Relaxed structures from a DFT study of Si substituting for Mo at the (112)[1-10] symmetric tilt grain boundary in C11b MoSi2

They can include metastable forms and reference structures, such as a clean host or a free molecule. Learned potentials proposed many of the starting structures, and made any amorphous part.

A periodic cell (Mo55Si113), relaxed in r2SCAN with the first 20 atoms held:
168
Lattice="9.056 0 0 4.528 9.0347 0 0 0 28.2001" pbc="T T T"
Mo 1.132 0.516 0
Mo 5.66 0.516 0
Mo 5.66 5.033 0
Mo 10.188 5.033 0
Si 3.396 4.014 1.13
Si 7.924 4.014 1.13
Si 7.924 8.532 1.13
Si 12.452 8.532 1.13
Si 5.66 2.734 1.343
Si 10.188 2.734 1.343
Si 5.66 7.251 1.343
Si 10.188 7.251 1.343
Si 5.66 2.734 26.857
Si 10.188 2.734 26.857
Si 5.66 7.251 26.857
Si 10.188 7.251 26.857
Si 3.396 4.014 27.07
Si 7.924 4.014 27.07
Si 7.924 8.532 27.07
Si 12.452 8.532 27.07
Mo 3.396 1.693 2.204
Mo 7.924 1.693 2.204
Mo 3.397 6.209 2.203
Mo 7.924 6.209 2.203
Si 1.132 0.559 2.744
Si 5.66 0.559 2.744
Si 5.66 5.078 2.744
Si 10.188 5.078 2.745
Si 3.396 3.958 3.555
Si 7.924 3.958 3.555
Si 7.924 8.474 3.556
Si 12.453 8.474 3.556
Mo 5.66 2.823 4.095
Mo 10.188 2.823 4.097
Mo 5.66 7.342 4.093
Mo 10.188 7.341 4.093
Si 3.396 1.704 4.74
Si 7.924 1.703 4.74
Si 3.395 6.222 4.741
Si 7.926 6.222 4.741
Si 1.132 0.554 5.413
Si 5.66 0.555 5.411
Si 5.66 5.073 5.408
Si 10.188 5.069 5.409
Mo 3.396 3.959 6.089
Mo 7.925 3.959 6.089
Mo 7.931 8.475 6.093
Mo 12.445 8.475 6.093
Si 5.66 2.842 6.701
Si 10.188 2.838 6.715
Si 5.66 7.358 6.699
Si 10.188 7.354 6.702
Si 3.391 1.689 7.386
Si 7.929 1.689 7.386
Si 3.4 6.206 7.39
Si 7.92 6.206 7.391
Mo 1.132 0.568 8.01
Mo 5.66 0.579 8.035
Mo 5.66 5.093 8.009
Mo 10.188 5.077 8.034
Si 3.4 3.969 8.681
Si 7.92 3.969 8.68
Si 7.918 8.485 8.682
Si 12.458 8.485 8.682
Si 5.66 2.835 9.356
Si 10.188 2.796 9.383
Si 10.188 7.339 9.361
Si 5.66 7.354 9.359
Mo 3.385 1.708 10.02
Mo 7.935 1.708 10.021
Mo 3.389 6.208 10.005
Mo 7.931 6.208 10.005
Si 10.188 5.099 10.534
Si 1.132 0.609 10.568
Si 5.66 0.563 10.557
Si 5.66 5.079 10.554
Si 3.389 3.944 11.342
Si 7.931 3.944 11.341
Si 7.918 8.467 11.342
Si 12.458 8.468 11.343
Mo 5.66 2.833 11.881
Mo 5.66 7.324 11.87
Mo 10.188 7.346 11.896
Si 3.463 1.759 12.696
Si 7.856 1.759 12.696
Si 3.396 6.302 12.756
Si 7.925 6.301 12.756
Si 10.188 4.969 12.862
Si 1.135 0.474 12.955
Si 5.659 0.501 12.972
Si 5.66 5.049 12.984
Si 10.187 2.707 13.731
Mo 3.321 3.958 14.062
Mo 7.999 3.959 14.063
Mo 7.941 8.543 14.088
Mo 12.434 8.544 14.089
Si 1.129 0.488 15.208
Si 5.66 0.499 15.236
Si 5.659 5.046 15.211
Si 10.188 5.098 15.171
Si 3.398 6.311 15.431
Si 7.92 6.311 15.431
Si 3.452 1.75 15.485
Si 7.867 1.75 15.486
Mo 10.187 2.834 16.225
Mo 5.659 2.83 16.31
Mo 5.659 7.34 16.31
Mo 10.187 7.347 16.306
Si 3.405 3.965 16.852
Si 7.914 3.965 16.852
Si 7.922 8.47 16.851
Si 12.452 8.47 16.852
Si 1.132 0.568 17.648
Si 5.66 5.088 17.65
Si 10.187 5.086 17.636
Si 5.659 0.561 17.661
Mo 3.385 1.706 18.183
Mo 7.934 1.706 18.183
Mo 3.391 6.214 18.184
Mo 7.928 6.214 18.183
Si 5.66 2.822 18.848
Si 5.66 7.336 18.846
Si 10.188 7.335 18.846
Si 10.188 2.809 18.875
Si 3.398 3.971 19.512
Si 7.921 3.971 19.512
Si 7.923 8.487 19.515
Si 12.453 8.487 19.515
Mo 1.132 0.567 20.182
Mo 5.66 0.569 20.181
Mo 5.66 5.085 20.186
Mo 10.188 5.082 20.173
Si 3.397 1.685 20.808
Si 7.922 1.685 20.809
Si 3.396 6.202 20.804
Si 7.924 6.202 20.804
Si 5.66 2.836 21.5
Si 10.188 2.835 21.503
Si 5.66 7.351 21.5
Si 10.188 7.351 21.498
Mo 3.395 3.955 22.108
Mo 7.924 3.955 22.108
Mo 7.925 8.472 22.108
Mo 12.451 8.472 22.108
Si 1.132 0.55 22.789
Si 5.66 0.551 22.79
Si 5.66 5.069 22.79
Si 10.188 5.068 22.788
Si 3.396 1.701 23.458
Si 7.924 1.701 23.458
Si 3.396 6.219 23.457
Si 7.924 6.219 23.457
Mo 5.66 2.821 24.105
Mo 10.188 2.821 24.105
Mo 5.66 7.338 24.107
Mo 10.188 7.338 24.106
Si 3.396 3.956 24.644
Si 7.924 3.956 24.644
Si 7.924 8.473 24.644
Si 12.452 8.473 24.644
Si 1.132 0.558 25.456
Si 5.66 0.558 25.456
Si 5.66 5.076 25.455
Si 10.188 5.076 25.455
Mo 3.396 1.692 25.996
Mo 7.924 1.692 25.996
Mo 3.396 6.209 25.996
Mo 7.924 6.209 25.996

A periodic cell (Mo55Si113), relaxed in r2SCAN with the first 20 atoms held:
168
Lattice="9.056 0 0 4.528 9.0347 0 0 0 28.2001" pbc="T T T"
Mo 1.132 0.516 0
Mo 5.66 0.516 0
Mo 5.66 5.033 0
Mo 10.188 5.033 0
Si 3.396 4.014 1.13
Si 7.924 4.014 1.13
Si 7.924 8.532 1.13
Si 12.452 8.532 1.13
Si 5.66 2.734 1.343
Si 10.188 2.734 1.343
Si 5.66 7.251 1.343
Si 10.188 7.251 1.343
Si 5.66 2.734 26.857
Si 10.188 2.734 26.857
Si 5.66 7.251 26.857
Si 10.188 7.251 26.857
Si 3.396 4.014 27.07
Si 7.924 4.014 27.07
Si 7.924 8.532 27.07
Si 12.452 8.532 27.07
Mo 3.396 1.693 2.193
Mo 7.924 1.693 2.194
Mo 3.396 6.211 2.193
Mo 7.924 6.21 2.193
Si 1.132 0.557 2.737
Si 5.66 0.557 2.738
Si 5.66 5.075 2.737
Si 10.188 5.075 2.737
Si 3.396 3.956 3.548
Si 7.924 3.957 3.548
Si 7.924 8.473 3.548
Si 12.452 8.474 3.547
Mo 5.66 2.82 4.077
Mo 10.188 2.82 4.077
Mo 5.66 7.338 4.077
Mo 10.188 7.338 4.077
Si 3.397 1.7 4.731
Si 7.924 1.701 4.731
Si 3.396 6.218 4.731
Si 7.924 6.218 4.732
Si 1.132 0.551 5.398
Si 5.66 0.552 5.398
Si 5.66 5.069 5.396
Si 10.188 5.069 5.395
Mo 3.396 3.953 6.072
Mo 7.924 3.953 6.071
Mo 7.925 8.471 6.072
Mo 12.451 8.472 6.07
Si 5.66 2.831 6.685
Si 10.188 2.831 6.681
Si 5.661 7.349 6.685
Si 10.188 7.35 6.686
Si 3.396 1.684 7.379
Si 7.923 1.685 7.381
Si 3.396 6.204 7.371
Si 7.924 6.203 7.378
Mo 1.133 0.561 7.988
Mo 5.658 0.564 7.993
Mo 5.661 5.081 7.984
Mo 10.187 5.081 7.986
Si 3.399 3.97 8.683
Si 7.924 3.969 8.674
Si 7.923 8.488 8.675
Si 12.451 8.483 8.671
Si 5.661 2.812 9.318
Si 10.191 2.807 9.297
Si 5.662 7.331 9.33
Si 10.185 7.333 9.335
Mo 3.384 1.694 9.992
Mo 7.934 1.689 9.982
Mo 3.393 6.214 9.956
Mo 7.927 6.216 9.985
Si 1.131 0.55 10.532
Si 5.654 0.55 10.529
Si 5.675 5.076 10.528
Si 10.187 5.07 10.518
Si 3.426 3.995 11.348
Si 7.905 3.973 11.34
Si 7.913 8.469 11.348
Si 12.443 8.454 11.345
Mo 5.694 2.794 11.816
Mo 10.145 2.808 11.871
Mo 5.652 7.327 11.868
Mo 10.175 7.329 11.876
Si 3.513 1.797 12.73
Si 7.894 1.753 12.731
Si 3.397 6.273 12.689
Si 7.854 6.271 12.755
Si 1.107 0.475 12.962
Si 5.681 0.494 12.963
Si 5.566 4.973 12.991
Si 10.101 5.059 12.968
Si 1.981 3.132 14.1
Mo 7.91 3.949 14.1
Mo 7.905 8.508 14.1
Mo 12.446 8.494 14.1
Si 1.107 0.475 15.238
Si 5.681 0.494 15.237
Si 5.568 4.973 15.209
Si 10.102 5.059 15.232
Si 7.854 6.271 15.445
Si 3.513 1.798 15.47
Si 7.894 1.753 15.469
Si 3.397 6.272 15.511
Mo 10.145 2.808 16.329
Mo 5.652 7.327 16.332
Mo 10.175 7.329 16.323
Mo 5.693 2.794 16.384
Si 3.426 3.995 16.851
Si 7.905 3.974 16.861
Si 7.913 8.469 16.852
Si 12.443 8.454 16.855
Si 1.131 0.55 17.668
Si 5.653 0.55 17.671
Si 5.675 5.076 17.672
Si 10.187 5.071 17.682
Mo 3.384 1.694 18.208
Mo 7.934 1.689 18.217
Mo 3.393 6.215 18.244
Mo 7.927 6.216 18.216
Si 5.661 2.812 18.882
Si 10.191 2.808 18.903
Si 5.662 7.332 18.87
Si 10.185 7.333 18.866
Si 3.399 3.97 19.517
Si 7.924 3.969 19.526
Si 7.923 8.488 19.525
Si 12.451 8.483 19.529
Mo 1.133 0.561 20.212
Mo 5.658 0.564 20.207
Mo 5.661 5.081 20.216
Mo 10.187 5.082 20.214
Si 3.396 1.684 20.821
Si 7.923 1.686 20.819
Si 3.396 6.204 20.829
Si 7.924 6.203 20.822
Si 5.66 2.831 21.515
Si 10.188 2.831 21.519
Si 5.66 7.349 21.515
Si 10.188 7.35 21.514
Mo 3.396 3.953 22.128
Mo 7.924 3.953 22.129
Mo 7.925 8.471 22.128
Mo 12.451 8.472 22.13
Si 1.132 0.551 22.802
Si 5.66 0.552 22.802
Si 5.66 5.069 22.804
Si 10.188 5.069 22.805
Si 3.396 1.7 23.469
Si 7.924 1.701 23.469
Si 3.396 6.219 23.469
Si 7.924 6.218 23.468
Mo 5.66 2.82 24.123
Mo 10.188 2.82 24.123
Mo 5.66 7.338 24.123
Mo 10.188 7.338 24.123
Si 3.396 3.957 24.651
Si 7.924 3.957 24.652
Si 7.924 8.473 24.652
Si 12.452 8.474 24.653
Si 1.132 0.557 25.462
Si 5.66 0.557 25.462
Si 5.66 5.075 25.463
Si 10.188 5.075 25.463
Mo 3.396 1.693 26.007
Mo 7.924 1.693 26.006
Mo 3.396 6.21 26.007
Mo 7.924 6.21 26.007

A periodic cell (Mo55Si113), relaxed in r2SCAN with the first 20 atoms held:
168
Lattice="9.056 0 0 4.528 9.0347 0 0 0 28.2001" pbc="T T T"
Mo 1.132 0.516 0
Mo 5.66 0.516 0
Mo 5.66 5.033 0
Mo 10.188 5.033 0
Si 3.396 4.014 1.13
Si 7.924 4.014 1.13
Si 7.924 8.532 1.13
Si 12.452 8.532 1.13
Si 5.66 2.734 1.343
Si 10.188 2.734 1.343
Si 5.66 7.251 1.343
Si 10.188 7.251 1.343
Si 5.66 2.734 26.857
Si 10.188 2.734 26.857
Si 5.66 7.251 26.857
Si 10.188 7.251 26.857
Si 3.396 4.014 27.07
Si 7.924 4.014 27.07
Si 7.924 8.532 27.07
Si 12.452 8.532 27.07
Mo 3.396 1.693 2.212
Mo 7.923 1.693 2.212
Mo 3.396 6.21 2.211
Mo 7.923 6.209 2.211
Si 1.132 0.559 2.739
Si 5.66 0.558 2.743
Si 5.66 5.075 2.74
Si 10.188 5.078 2.744
Si 3.395 3.958 3.559
Si 7.923 3.958 3.559
Si 7.924 8.474 3.557
Si 12.45 8.474 3.557
Mo 5.659 2.823 4.106
Mo 10.187 2.824 4.102
Mo 5.659 7.342 4.101
Mo 10.187 7.342 4.107
Si 3.396 1.704 4.745
Si 7.922 1.704 4.744
Si 3.393 6.221 4.744
Si 7.925 6.221 4.744
Si 1.131 0.549 5.4
Si 5.659 0.553 5.413
Si 5.659 5.067 5.406
Si 10.187 5.075 5.42
Mo 3.393 3.96 6.104
Mo 7.925 3.96 6.104
Mo 7.929 8.479 6.107
Mo 12.444 8.479 6.107
Si 5.659 2.838 6.704
Si 10.187 2.84 6.68
Si 5.659 7.346 6.684
Si 10.187 7.355 6.709
Si 3.393 1.694 7.399
Si 7.924 1.694 7.398
Si 3.394 6.204 7.397
Si 7.923 6.204 7.397
Mo 1.13 0.568 8.013
Mo 5.659 5.078 8.012
Mo 5.658 0.592 8.059
Mo 10.186 5.078 8.065
Si 3.396 3.982 8.711
Si 7.921 3.982 8.711
Si 7.921 8.484 8.694
Si 12.451 8.484 8.694
Si 10.186 2.796 9.229
Si 5.658 7.274 9.307
Si 5.658 2.821 9.369
Si 10.186 7.357 9.375
Mo 3.394 6.223 10.012
Mo 7.922 6.223 10.012
Mo 3.317 1.734 10.074
Mo 7.999 1.734 10.074
Si 1.13 0.343 10.476
Si 5.658 5.064 10.548
Si 5.658 0.562 10.584
Si 10.187 5.202 10.625
Si 3.445 4.012 11.407
Si 7.871 4.012 11.408
Si 7.921 8.468 11.383
Si 12.451 8.468 11.383
Si 10.187 2.299 11.727
Mo 5.658 2.822 11.888
Mo 5.658 7.284 11.859
Mo 10.186 7.391 11.903
Si 3.493 1.786 12.816
Si 7.822 1.786 12.815
Si 10.186 4.347 12.832
Si 3.349 6.295 12.785
Si 7.968 6.295 12.785
Si 1.131 0.331 13.01
Si 5.658 0.506 13.004
Si 5.658 5.033 12.974
Mo 3.474 4.012 14.1
Mo 7.842 4.013 14.101
Mo 7.925 8.539 14.104
Mo 12.448 8.54 14.104
Si 10.187 5.03 15.087
Si 5.659 5.032 15.243
Si 1.131 0.539 15.255
Si 5.659 0.519 15.263
Si 3.384 6.305 15.437
Si 7.934 6.305 15.436
Si 3.401 1.8 15.466
Si 7.917 1.8 15.466
Mo 5.659 2.828 16.314
Mo 10.187 2.846 16.281
Mo 10.187 7.341 16.275
Mo 5.659 7.362 16.301
Si 3.394 3.971 16.847
Si 7.923 3.971 16.847
Si 7.92 8.48 16.849
Si 12.455 8.48 16.849
Si 10.187 5.087 17.608
Si 1.131 0.572 17.666
Si 5.659 0.566 17.666
Si 5.659 5.092 17.66
Mo 3.395 1.706 18.189
Mo 7.924 1.706 18.19
Mo 3.393 6.222 18.18
Mo 7.926 6.222 18.18
Si 10.187 2.829 18.833
Si 5.659 7.341 18.842
Si 10.187 7.332 18.83
Si 5.659 2.825 18.851
Si 3.394 3.974 19.509
Si 7.925 3.974 19.509
Si 7.924 8.489 19.511
Si 12.451 8.489 19.511
Mo 1.131 0.571 20.188
Mo 5.659 0.569 20.185
Mo 5.66 5.089 20.186
Mo 10.188 5.087 20.174
Si 3.394 1.69 20.804
Si 7.925 1.69 20.804
Si 3.394 6.207 20.799
Si 7.925 6.206 20.799
Si 5.66 2.838 21.497
Si 10.188 2.84 21.493
Si 5.66 7.356 21.496
Si 10.188 7.354 21.493
Mo 3.395 3.958 22.109
Mo 7.924 3.959 22.109
Mo 7.925 8.475 22.109
Mo 12.451 8.475 22.109
Si 1.132 0.555 22.787
Si 5.66 0.554 22.787
Si 5.66 5.072 22.787
Si 10.188 5.072 22.781
Si 3.396 1.705 23.455
Si 7.924 1.705 23.455
Si 3.396 6.222 23.455
Si 7.924 6.222 23.454
Mo 5.66 2.823 24.109
Mo 10.188 2.823 24.108
Mo 5.66 7.34 24.109
Mo 10.188 7.34 24.107
Si 3.396 3.958 24.642
Si 7.924 3.958 24.642
Si 7.924 8.475 24.643
Si 12.452 8.475 24.643
Si 10.188 5.078 25.449
Si 1.132 0.561 25.45
Si 5.66 0.56 25.451
Si 5.66 5.078 25.451
Mo 3.396 1.693 25.998
Mo 7.924 1.693 25.998
Mo 3.396 6.21 25.998
Mo 7.924 6.21 25.998

A slab (Mo55Si113), relaxed in r2SCAN with the first 20 atoms held:
168
Lattice="9.056 0 0 4.528 9.0347 0 0 0 40.27" pbc="T T F"
Si 5.659 2.78 17.809
Si 10.187 2.78 17.809
Si 5.659 7.297 17.809
Si 10.187 7.297 17.809
Si 3.395 4.061 18.023
Si 7.923 4.061 18.023
Si 7.923 8.578 18.023
Si 12.451 8.578 18.023
Mo 1.131 0.563 19.155
Mo 5.659 0.563 19.155
Mo 5.659 5.081 19.155
Mo 10.187 5.081 19.155
Si 3.395 4.065 20.284
Si 7.923 4.065 20.284
Si 7.923 8.582 20.284
Si 12.451 8.582 20.284
Si 5.659 2.782 20.499
Si 10.187 2.782 20.499
Si 5.659 7.3 20.499
Si 10.187 7.3 20.499
Si 3.395 2.14 6.498
Si 7.923 2.14 6.498
Si 3.395 6.657 6.499
Si 7.923 6.657 6.498
Mo 5.659 2.81 7.292
Mo 10.187 2.81 7.292
Mo 5.659 7.327 7.293
Mo 10.187 7.327 7.293
Si 3.395 3.994 7.931
Si 7.923 3.994 7.931
Si 7.923 8.512 7.931
Si 12.451 8.512 7.931
Si 1.131 0.599 8.425
Si 5.659 0.599 8.425
Si 5.659 5.116 8.425
Si 10.187 5.116 8.425
Mo 3.395 1.733 9.191
Mo 7.923 1.733 9.191
Mo 3.395 6.25 9.191
Mo 7.923 6.25 9.191
Si 5.659 2.847 9.805
Si 10.187 2.847 9.805
Si 5.659 7.364 9.805
Si 10.187 7.364 9.805
Si 3.395 3.994 10.47
Si 7.923 3.994 10.47
Si 7.923 8.512 10.47
Si 12.451 8.512 10.47
Mo 1.131 0.602 11.131
Mo 5.659 0.602 11.131
Mo 5.659 5.119 11.132
Mo 10.187 5.119 11.132
Si 3.395 1.726 11.763
Si 7.923 1.726 11.763
Si 3.395 6.243 11.763
Si 7.923 6.243 11.763
Si 5.659 2.869 12.448
Si 10.187 2.869 12.448
Si 5.659 7.386 12.448
Si 10.187 7.386 12.448
Mo 3.395 3.997 13.074
Mo 7.923 3.997 13.074
Mo 7.923 8.515 13.074
Mo 12.451 8.515 13.074
Si 1.131 0.599 13.729
Si 5.659 0.599 13.729
Si 5.659 5.116 13.729
Si 10.187 5.116 13.729
Si 3.395 1.744 14.412
Si 7.923 1.744 14.412
Si 3.395 6.261 14.412
Si 7.923 6.261 14.412
Mo 5.659 2.867 15.065
Mo 10.187 2.867 15.065
Mo 5.659 7.384 15.065
Mo 10.187 7.384 15.065
Si 3.395 4.002 15.598
Si 7.923 4.002 15.598
Si 7.923 8.519 15.598
Si 12.451 8.519 15.598
Si 1.131 0.605 16.401
Si 5.659 0.605 16.401
Si 5.659 5.123 16.4
Si 10.187 5.123 16.4
Mo 3.395 1.739 16.956
Mo 7.923 1.739 16.956
Mo 3.395 6.256 16.956
Mo 7.923 6.256 16.956
Mo 3.395 1.742 21.358
Mo 7.923 1.742 21.359
Mo 3.395 6.259 21.358
Mo 7.923 6.258 21.358
Si 1.131 0.607 21.901
Si 5.659 0.607 21.901
Si 5.659 5.125 21.901
Si 10.187 5.125 21.901
Si 3.395 4.006 22.707
Si 7.923 4.004 22.71
Si 7.923 8.521 22.709
Si 12.451 8.522 22.711
Mo 5.659 7.388 23.25
Mo 10.186 7.388 23.249
Mo 5.659 2.871 23.251
Mo 10.187 2.871 23.25
Si 3.395 1.75 23.893
Si 7.923 1.75 23.898
Si 3.395 6.269 23.896
Si 7.923 6.267 23.896
Si 1.13 0.602 24.575
Si 5.66 0.602 24.575
Si 5.66 5.121 24.572
Si 10.186 5.121 24.571
Mo 3.395 4.006 25.24
Mo 7.922 4.004 25.247
Mo 7.923 8.522 25.243
Mo 12.451 8.523 25.245
Si 5.66 2.882 25.858
Si 10.185 2.882 25.857
Si 5.657 7.403 25.861
Si 10.188 7.403 25.86
Si 3.395 1.727 26.529
Si 3.394 6.257 26.543
Si 7.923 6.251 26.542
Si 7.923 1.733 26.55
Mo 1.127 0.617 27.187
Mo 5.663 0.617 27.188
Mo 5.66 5.135 27.182
Mo 10.185 5.135 27.18
Si 3.395 4.015 27.801
Si 7.922 4.013 27.836
Si 7.923 8.523 27.83
Si 12.451 8.535 27.843
Si 5.658 2.863 28.5
Si 10.187 2.863 28.497
Si 5.657 7.381 28.506
Si 10.188 7.382 28.506
Mo 3.396 1.735 29.128
Mo 7.922 6.256 29.144
Mo 7.922 1.761 29.18
Mo 3.395 6.262 29.15
Si 1.128 0.617 29.81
Si 5.661 0.618 29.811
Si 5.659 5.142 29.799
Si 10.186 5.141 29.793
Si 3.392 3.981 30.332
Si 7.923 3.994 30.484
Si 7.923 8.468 30.457
Si 12.452 8.533 30.482
Mo 5.588 2.887 31.1
Mo 10.25 2.885 31.087
Mo 5.639 7.372 31.094
Mo 10.208 7.372 31.093
Si 3.391 1.62 31.66
Si 3.396 6.341 31.833
Si 7.927 6.298 31.842
Si 7.923 1.754 31.855
Si 1.146 0.672 32.436
Si 5.642 0.669 32.434
Si 5.811 5.177 32.374
Si 10.046 5.169 32.358
Si 3.417 4.03 32.82
Mo 7.932 3.956 32.967
Mo 7.923 8.478 32.977
Mo 12.45 8.528 32.985
Si 5.557 3.299 33.797
Si 10.33 3.291 33.78
Si 5.645 7.794 33.797
Si 10.199 7.794 33.797

A slab (Mo55Si113), relaxed in r2SCAN with the first 20 atoms held:
168
Lattice="9.056 0 0 4.528 9.0347 0 0 0 40.27" pbc="T T F"
Si 5.659 2.78 17.809
Si 10.187 2.78 17.809
Si 5.659 7.297 17.809
Si 10.187 7.297 17.809
Si 3.395 4.061 18.023
Si 7.923 4.061 18.023
Si 7.923 8.578 18.023
Si 12.451 8.578 18.023
Mo 1.131 0.563 19.155
Mo 5.659 0.563 19.155
Mo 5.659 5.081 19.155
Mo 10.187 5.081 19.155
Si 3.395 4.065 20.284
Si 7.923 4.065 20.284
Si 7.923 8.582 20.284
Si 12.451 8.582 20.284
Si 5.659 2.782 20.499
Si 10.187 2.782 20.499
Si 5.659 7.3 20.499
Si 10.187 7.3 20.499
Si 10.647 5.045 6.188
Si 7.926 2.097 6.519
Si 3.501 6.394 6.547
Si 7.919 6.58 6.543
Si 3.394 2.009 6.555
Mo 5.658 2.806 7.285
Mo 10.179 2.863 7.256
Mo 5.671 7.343 7.299
Mo 10.194 7.319 7.326
Si 3.434 4.033 7.825
Si 7.896 4.003 7.902
Si 7.954 8.519 7.896
Si 12.444 8.472 7.876
Si 1.118 0.587 8.428
Si 5.688 0.611 8.419
Si 5.668 5.125 8.436
Si 10.143 5.107 8.572
Mo 3.382 1.737 9.178
Mo 7.935 1.739 9.182
Mo 7.93 6.247 9.184
Mo 3.383 6.252 9.187
Si 5.654 2.844 9.803
Si 10.19 2.84 9.802
Si 5.659 7.372 9.801
Si 10.188 7.382 9.825
Si 3.394 3.995 10.451
Si 7.914 3.988 10.47
Si 7.918 8.527 10.462
Si 12.454 8.526 10.456
Mo 1.13 0.596 11.138
Mo 5.66 0.607 11.128
Mo 5.658 5.122 11.124
Mo 10.187 5.121 11.145
Si 3.393 1.722 11.764
Si 7.925 1.723 11.76
Si 3.396 6.243 11.77
Si 7.921 6.245 11.767
Si 5.657 2.871 12.448
Si 10.187 2.869 12.448
Si 5.659 7.39 12.447
Si 10.187 7.389 12.456
Mo 3.395 3.997 13.07
Mo 7.921 3.998 13.072
Mo 7.925 8.514 13.073
Mo 12.448 8.514 13.072
Si 1.13 0.598 13.727
Si 5.659 0.599 13.728
Si 5.658 5.115 13.729
Si 10.186 5.114 13.741
Si 3.394 1.743 14.412
Si 7.923 1.744 14.412
Si 3.395 6.263 14.412
Si 7.922 6.262 14.412
Mo 5.658 2.866 15.063
Mo 10.186 2.866 15.064
Mo 5.659 7.384 15.064
Mo 10.187 7.384 15.069
Si 3.395 4.002 15.597
Si 7.922 4.001 15.598
Si 7.923 8.519 15.598
Si 12.451 8.519 15.598
Si 1.131 0.604 16.403
Si 5.659 0.605 16.403
Si 5.659 5.122 16.401
Si 10.187 5.122 16.405
Mo 3.395 1.739 16.955
Mo 7.923 1.739 16.955
Mo 3.396 6.256 16.955
Mo 7.922 6.256 16.955
Mo 3.395 1.742 21.354
Mo 7.923 1.741 21.355
Mo 3.395 6.259 21.355
Mo 7.923 6.259 21.354
Si 1.13 0.607 21.903
Si 5.659 0.607 21.903
Si 5.659 5.124 21.903
Si 10.186 5.124 21.903
Si 3.394 4.005 22.71
Si 7.922 4.003 22.709
Si 7.922 8.521 22.708
Si 12.45 8.521 22.711
Mo 5.658 2.869 23.245
Mo 10.186 2.869 23.245
Mo 5.659 7.386 23.244
Mo 10.185 7.386 23.244
Si 3.394 1.749 23.893
Si 7.922 1.748 23.898
Si 3.394 6.267 23.9
Si 7.922 6.266 23.895
Si 1.129 0.6 24.575
Si 5.659 0.6 24.575
Si 5.657 5.119 24.572
Si 10.186 5.119 24.572
Mo 3.393 4.003 25.239
Mo 7.921 4.002 25.24
Mo 7.921 8.518 25.235
Mo 12.449 8.518 25.24
Si 5.657 2.88 25.858
Si 10.186 2.88 25.858
Si 5.655 7.399 25.861
Si 10.188 7.399 25.861
Si 3.393 1.729 26.532
Si 7.921 6.249 26.538
Si 7.921 1.732 26.553
Si 3.393 6.249 26.553
Mo 1.119 0.608 27.173
Mo 5.667 0.608 27.174
Mo 5.656 5.131 27.175
Mo 10.186 5.131 27.175
Si 7.921 4.007 27.834
Si 7.921 8.529 27.832
Si 12.449 8.529 27.849
Si 3.393 4.013 27.856
Si 5.647 2.857 28.49
Si 10.194 2.857 28.49
Si 5.655 7.379 28.504
Si 10.187 7.379 28.504
Mo 3.393 1.726 29.099
Mo 7.921 6.255 29.128
Mo 7.921 1.752 29.169
Mo 3.393 6.256 29.177
Si 1.125 0.607 29.805
Si 5.66 0.607 29.805
Si 5.66 5.139 29.789
Si 10.182 5.139 29.789
Si 7.921 8.486 30.449
Si 3.393 3.98 30.519
Si 7.921 3.997 30.46
Si 12.448 8.514 30.502
Mo 5.615 2.865 31.065
Mo 10.227 2.865 31.065
Mo 5.648 7.382 31.077
Mo 10.193 7.382 31.077
Si 3.393 1.68 31.656
Si 7.92 6.285 31.815
Si 7.921 1.782 31.897
Si 3.393 6.276 31.896
Si 5.611 5.069 32.329
Si 10.231 5.068 32.329
Si 1.163 0.672 32.421
Si 5.622 0.671 32.421
Mo 7.92 4.032 32.955
Mo 7.921 8.471 32.957
Mo 12.449 8.511 32.993
Si 5.823 3.004 33.65
Si 10.017 3.005 33.65
Si 5.657 7.781 33.758
Si 10.184 7.779 33.756
